Crystal record: NbS2IBr (P-1)

NbS2IBr was derived from NbSe2IBr (P-1; itself a constructed crystal) by replacing Se by S.

Structure relaxed by r2SCAN+D3(BJ) in our DFT code. Also run on that structure: the hybrid DD-PBE0 (our DFT code). Relaxed separately: the hybrid HSE06+D3(BJ) (our DFT code) and rVV10 (our DFT code).

Computing times, on virtual CPUs of a shared Intel Xeon server
Method | k-points | One run
r2SCAN+D3(BJ) (our DFT code) | 5×6×5 | 3.6 min on 2 CPUs
rVV10 (our DFT code) | 5×6×5 | 3.3 min on 1 CPU
r2SCAN+SOC (our DFT code) | 5×6×5 | 3.8 min on 4 CPUs
v2-sregTM (VASP) | 5×6×5 | not given
DD-PBE0 (our DFT code) | 3×3×3 | 2.6 min on 1 CPU
HSE06+D3(BJ) (our DFT code) | 3×3×3 | 3.9 min on 1 CPU
PBEsol+DMFT (w2dynamics) | 6×6×6 | not given
One run is the wall time to compute the 10-atom cell from scratch, at fixed geometry with those k-points, plus any analysis of its bands, orbitals and charges, which differs between methods. One run of DD-PBE0 (our DFT code) leaves out the run for its permittivity. Semilocal runs correct the energies, forces and stresses of HSE06+D3(BJ) (our DFT code) for a coarse k-mesh, and a single run's time leaves them out. DMFT's k-points and times are for primitive cells, which can have fewer atoms, and one run covers its bands and all the iterations of its loop.

Spin-orbit coupling is left out of the properties listed below, though the crystal holds I. The formation energy's elemental references include the Br2 molecule, the I2 molecule and the S8 molecule. HSE06+D3(BJ) (our DFT code): In tests on layered crystals, this functional made a layer's own lattice about 1% too small, and put the layers about 3% too close. DD-PBE0 is a dielectric-dependent global hybrid on PBE, whose share of exact exchange is 1/ε∞. By the cell's electronic permittivity in r2SCAN, 1/ε∞ is 17.5%. The HSE06+D3(BJ) k-mesh is coarse, which can put its gap about 0.05 eV off.

The crystal is triclinic, P-1 (No. 2), with a = 6.613 Å, b = 6.803 Å, c = 7.668 Å, α = 114.2°, β = 91.7°, γ = 118.3°. Its sites are S 2i (0.074, 0.658, 0.303), 2i (0.778, 0.312, 0.129); Br 2i (0.408, 0.247, 0.775); Nb 2i (0.871, 0.618, 0.001); I 2i (0.205, 0.174, 0.251).

Property | Method and value
Band gap (eV) | r2SCAN+D3(BJ) gives 1.59, HSE06+D3(BJ) gives 2.21, rVV10 gives 1.24, DD-PBE0 gives 2.49
Formation energy (eV/atom) | r2SCAN+D3(BJ) gives −1.060, HSE06+D3(BJ) gives −1.080, rVV10 gives −0.998
Volume per atom (Å³) | r2SCAN+D3(BJ) gives 26.60, HSE06+D3(BJ) gives 24.87, rVV10 gives 26.99
Bulk modulus (GPa) | rVV10 gives 25
Harmonic-mean electron mass (m_e) | r2SCAN+D3(BJ) gives 1.119, HSE06+D3(BJ) gives 0.970, rVV10 gives 1.230
Shear modulus (GPa) | rVV10 gives 13

In r2SCAN+D3(BJ) the gap is nearly direct; the valence edge is mainly Nb d. Dynamical mean-field theory (PBEsol+DMFT in w2dynamics; U = 3.1 eV and J = 0.48 eV on Nb d; a static U of 3 eV on Br p and 3 eV on I p and 3 eV on S p) describes the paramagnet at 600 K. Such results depend on U and J, and a gap is typically 0.6 eV off. The paramagnet is an insulator, whose states are 76% Nb d just below the gap and 71% just above. It has a gap of about 1.4 eV and no large unscreened d moment.

At 0 K, r2SCAN+D3(BJ) finds no imaginary vibration at the zone centre.